Relaxed point defects in TiW7 (Im-3m)

Each is one defect in a periodic cell, named by the atoms that it adds and removes. Nearby atoms may have rearranged, and its site needn't be the most stable one. Unless it was free, the lattice is the bulk crystal's, which may come from another functional.

One W vacancy (Ti8W55), relaxed in r2SCAN:
63
Lattice="6.3254 6.3254 -6.3254 6.3254 6.3254 6.3254 6.3254 -6.3254 6.3254" pbc="T T T"
W 4.762 4.762 -4.743
Ti 3.164 3.164 -3.161
W 6.324 3.161 -3.16
W 6.348 6.348 -3.174
W 1.59 1.59 -1.579
W 4.735 1.581 -1.572
W 4.744 4.744 -1.581
W 7.907 4.753 -1.591
W 7.898 7.898 -1.583
Ti 0.044 0.044 0.044
W 3.151 0.023 0.023
W 3.14 3.14 0.011
W 6.327 3.164 -0.003
W 9.487 3.166 -0.001
Ti 6.324 6.324 -0.002
W 9.489 6.323 0.002
W 9.49 9.49 -0.006
W 1.59 -1.579 1.59
W 4.735 -1.572 1.581
W 4.742 1.573 1.573
W 7.907 1.581 1.581
W 11.072 1.59 1.59
W 4.726 4.726 1.58
W 7.903 4.744 1.585
W 11.079 4.735 1.581
W 7.907 7.907 1.581
W 11.07 7.91 1.578
W 3.14 0.011 3.14
Ti 3.118 3.118 3.118
W 12.662 3.14 3.14
Ti 3.164 -3.161 3.164
W 6.324 -3.16 3.161
W 6.327 -0.003 3.164
W 9.487 -0.001 3.166
W 6.32 3.165 3.165
Ti 9.49 3.164 3.164
W 6.323 6.323 3.168
W 9.491 6.324 3.161
W 12.648 6.327 3.164
W 4.744 -1.581 4.744
W 4.726 1.58 4.726
W 7.903 1.585 4.744
W 11.079 1.581 4.735
W 4.744 4.744 4.744
W 11.07 4.744 4.744
W 14.231 4.726 4.726
W 14.236 7.903 4.744
W 4.762 -4.743 4.762
W 7.907 -1.591 4.753
W 7.908 4.762 4.762
W 6.348 -3.174 6.348
Ti 6.324 -0.002 6.324
W 9.489 0.002 6.323
W 6.323 3.168 6.323
W 9.491 3.161 6.324
W 12.648 3.164 6.327
Ti 12.649 6.324 6.324
W 15.819 6.323 6.323
W 7.898 -1.583 7.898
W 7.907 1.581 7.907
W 11.07 1.578 7.91
W 14.236 4.744 7.903
W 9.49 -0.006 9.49

One Ti vacancy (Ti7W56), relaxed in r2SCAN:
63
Lattice="6.3254 6.3254 -6.3254 6.3254 6.3254 6.3254 6.3254 -6.3254 6.3254" pbc="T T T"
W 4.774 4.774 -4.774
Ti 3.163 3.163 -3.163
W 6.325 3.174 -3.174
W 6.325 6.325 -3.167
W 1.552 1.552 -1.552
W 4.739 1.583 -1.583
W 7.912 1.583 -1.583
W 4.743 4.743 -1.586
W 7.908 4.743 -1.586
W 7.908 7.908 -1.586
W 3.158 0 0
Ti 6.325 0 0
W 9.492 0 0
W 3.151 3.151 0
W 6.325 3.163 0
W 9.5 3.151 0
Ti 6.325 6.325 0
W 9.488 6.325 0
W 9.5 9.5 0
W 1.552 -1.552 1.552
W 4.739 -1.583 1.583
W 7.912 -1.583 1.583
W 1.552 1.552 1.552
W 4.739 1.583 1.583
W 7.912 1.583 1.583
W 11.099 1.552 1.552
W 4.743 4.743 1.586
W 7.908 4.743 1.586
W 11.068 4.739 1.583
W 7.908 7.908 1.586
W 11.068 7.912 1.583
Ti 3.163 -3.163 3.163
W 6.325 -3.174 3.174
W 3.151 0 3.151
W 6.325 0 3.163
W 9.5 0 3.151
Ti 3.163 3.163 3.163
W 6.325 3.174 3.174
Ti 9.488 3.163 3.163
W 12.651 3.151 3.151
W 6.325 6.325 3.167
W 9.477 6.325 3.174
W 12.651 6.325 3.163
W 4.743 -1.586 4.743
W 7.908 -1.586 4.743
W 4.743 1.586 4.743
W 7.908 1.586 4.743
W 11.068 1.583 4.739
W 11.064 4.743 4.743
W 14.237 4.743 4.743
W 4.774 -4.774 4.774
W 4.774 4.774 4.774
W 7.877 4.774 4.774
W 6.325 -3.167 6.325
Ti 6.325 0 6.325
W 9.488 0 6.325
W 6.325 3.167 6.325
W 9.477 3.174 6.325
W 12.651 3.163 6.325
W 7.908 -1.586 7.908
W 7.908 1.586 7.908
W 11.068 1.583 7.912
W 9.5 0 9.5
